Relaxed surfaces of Mn3Ga (P63/mmc)

Miller indices refer to the conventional cell with roughly a = 5.1 Å, c = 4.2 Å. A slab's termination, or an adsorbate's site, needn't be the most stable one. Unless it was free, the lattice is the bulk crystal's, which may come from another functional.

A (10-10) slab (4 Ga and 12 Mn atoms, net moment 11 μB), relaxed in RPBE:
16
Lattice="4.3515 0 0 0 5.3064 0 0 0 22.1003" pbc="T T F"
Ga 1.088 2.661 7.121
Mn 1.088 0.025 7.342
Mn 3.264 1.221 7.958
Mn 3.264 3.797 8
Mn 1.088 4.041 9.496
Mn 1.088 1.455 9.551
Mn 3.264 5.28 10.199
Ga 3.264 2.633 10.353
Ga 1.088 0.108 11.748
Mn 1.088 2.768 11.902
Mn 3.264 1.287 12.55
Mn 3.264 4.007 12.604
Mn 1.088 1.521 14.142
Mn 1.088 4.252 14.1
Mn 3.264 2.716 14.759
Ga 3.264 0.081 14.98

A (10-10) slab with O added as an adsorbate (8 Ga, 24 Mn and 1 O atoms, net moment 21 μB), relaxed in RPBE with the first 16 atoms held:
33
Lattice="4.3515 5.3064 0 -4.3515 5.3064 0 0 0 22.1003" pbc="T T F"
Ga 1.088 2.661 5.871
Ga 1.088 7.967 5.871
Mn -3.264 5.332 6.092
Mn 1.088 5.332 6.092
Mn -1.088 6.527 6.708
Mn 3.264 6.527 6.708
Mn -1.088 3.797 6.75
Mn -1.088 9.103 6.75
Mn -3.264 4.041 8.246
Mn 1.088 4.041 8.246
Mn 1.088 1.455 8.301
Mn 1.088 6.761 8.301
Mn -1.088 5.28 8.949
Mn 3.264 5.28 8.949
Ga -1.088 2.633 9.103
Ga -1.088 7.94 9.103
Ga -3.264 5.391 10.512
Ga 1.088 5.406 10.512
Mn 1.088 2.769 10.618
Mn 1.088 8.065 10.611
Mn -1.078 6.614 11.321
Mn 3.254 6.615 11.321
Mn -1.092 4 11.37
Mn 3.268 4 11.37
Mn 1.089 1.399 12.805
Mn -3.263 4.143 12.876
Mn 1.088 4.277 12.857
Mn 1.088 6.851 12.852
Mn -0.895 2.752 13.637
Mn -1.28 8.059 13.638
Ga -1.084 5.381 13.697
Ga 3.26 5.381 13.697
O 1.088 2.788 14.108

A (10-10) slab (8 Ga and 24 Mn atoms, net moment 22.1 μB), relaxed in RPBE with the first 16 atoms held:
32
Lattice="4.3515 5.3064 0 -4.3515 5.3064 0 0 0 22.1003" pbc="T T F"
Ga 1.088 2.661 5.871
Ga 1.088 7.967 5.871
Mn -3.264 5.332 6.092
Mn 1.088 5.332 6.092
Mn -1.088 6.527 6.708
Mn 3.264 6.527 6.708
Mn -1.088 3.797 6.75
Mn -1.088 9.103 6.75
Mn -3.264 4.041 8.246
Mn 1.088 4.041 8.246
Mn 1.088 1.455 8.301
Mn 1.088 6.761 8.301
Mn -1.088 5.28 8.949
Mn 3.264 5.28 8.949
Ga -1.088 2.633 9.103
Ga -1.088 7.94 9.103
Ga -3.264 5.412 10.498
Ga 1.088 5.411 10.496
Mn 1.088 2.766 10.652
Mn 1.088 8.073 10.651
Mn -1.087 6.591 11.305
Mn 3.262 6.591 11.305
Mn -1.087 4.001 11.361
Mn 3.263 4.001 11.361
Mn -3.264 4.248 12.847
Mn 1.088 4.252 12.849
Mn 1.088 1.519 12.895
Mn 1.088 6.828 12.892
Mn -1.088 2.716 13.518
Mn -1.088 8.022 13.518
Ga -1.088 5.386 13.738
Ga 3.263 5.386 13.738

A (10-10) slab with H added as an adsorbate (8 Ga, 1 H and 24 Mn atoms, net moment 21.2 μB), relaxed in RPBE with the first 16 atoms held:
33
Lattice="4.3515 5.3064 0 -4.3515 5.3064 0 0 0 22.1003" pbc="T T F"
Ga 1.088 2.661 5.871
Ga 1.088 7.967 5.871
Mn -3.264 5.332 6.092
Mn 1.088 5.332 6.092
Mn -1.088 6.527 6.708
Mn 3.264 6.527 6.708
Mn -1.088 3.797 6.75
Mn -1.088 9.103 6.75
Mn -3.264 4.041 8.246
Mn 1.088 4.041 8.246
Mn 1.088 1.455 8.301
Mn 1.088 6.761 8.301
Mn -1.088 5.28 8.949
Mn 3.264 5.28 8.949
Ga -1.088 2.633 9.103
Ga -1.088 7.94 9.103
Ga -3.264 5.414 10.5
Ga 1.087 5.406 10.509
Mn 1.077 2.764 10.654
Mn 1.1 8.067 10.652
Mn 3.271 4.014 11.341
Mn -1.086 6.602 11.293
Mn 3.258 6.595 11.293
Mn -1.088 4.018 11.351
Mn -3.279 4.249 12.848
Mn 1.109 4.232 12.847
Mn 1.076 1.483 12.916
Mn 1.082 6.831 12.874
Mn -1.11 2.716 13.488
Mn -1.087 8.039 13.515
Ga -1.068 5.384 13.705
Ga 3.263 5.384 13.716
H 1.514 2.961 14.023

A (10-10) slab with H added as an adsorbate (8 Ga, 1 H and 24 Mn atoms, net moment 21.1 μB), relaxed in RPBE with the first 16 atoms held:
33
Lattice="4.3515 5.3064 0 -4.3515 5.3064 0 0 0 22.1003" pbc="T T F"
Ga 1.088 2.661 5.871
Ga 1.088 7.967 5.871
Mn -3.264 5.332 6.092
Mn 1.088 5.332 6.092
Mn -1.088 6.527 6.708
Mn 3.264 6.527 6.708
Mn -1.088 3.797 6.75
Mn -1.088 9.103 6.75
Mn -3.264 4.041 8.246
Mn 1.088 4.041 8.246
Mn 1.088 1.455 8.301
Mn 1.088 6.761 8.301
Mn -1.088 5.28 8.949
Mn 3.264 5.28 8.949
Ga -1.088 2.633 9.103
Ga -1.088 7.94 9.103
Ga -3.264 5.408 10.503
Ga 1.088 5.408 10.499
Mn 1.088 8.064 10.642
Mn 1.088 2.765 10.657
Mn -1.076 6.603 11.299
Mn 3.252 6.603 11.299
Mn -1.093 4.016 11.351
Mn 3.269 4.016 11.351
Mn 1.088 4.266 12.815
Mn 1.088 1.44 12.883
Mn -3.264 4.21 12.859
Mn 1.088 6.845 12.884
Mn -1.012 2.731 13.532
Mn -1.164 8.037 13.532
Ga -1.071 5.38 13.71
Ga 3.247 5.38 13.71
H 1.088 2.952 13.992

A (10-10) slab with S added as an adsorbate (8 Ga, 24 Mn and 1 S atoms, net moment 20.2 μB), relaxed in RPBE with the first 16 atoms held:
33
Lattice="4.3515 5.3064 0 -4.3515 5.3064 0 0 0 22.1003" pbc="T T F"
Ga 1.088 2.661 5.871
Ga 1.088 7.967 5.871
Mn -3.264 5.332 6.092
Mn 1.088 5.332 6.092
Mn -1.088 6.527 6.708
Mn 3.264 6.527 6.708
Mn -1.088 3.797 6.75
Mn -1.088 9.103 6.75
Mn -3.264 4.041 8.246
Mn 1.088 4.041 8.246
Mn 1.088 1.455 8.301
Mn 1.088 6.761 8.301
Mn -1.088 5.28 8.949
Mn 3.264 5.28 8.949
Ga -1.088 2.633 9.103
Ga -1.088 7.94 9.103
Ga -3.264 5.404 10.518
Ga 1.088 5.42 10.517
Mn 1.088 2.769 10.611
Mn 1.088 8.081 10.664
Mn -1.074 1.317 11.307
Mn -1.08 4.007 11.346
Mn 3.255 4.007 11.346
Mn -1.101 6.624 11.307
Mn 1.088 1.534 12.852
Mn -3.264 4.235 12.857
Mn 1.088 4.184 12.864
Mn 1.088 6.727 12.869
Mn -1.198 2.743 13.543
Mn -0.978 8.049 13.543
Ga -1.1 5.38 13.661
Ga 3.276 5.38 13.661
S 1.088 8.15 14.669
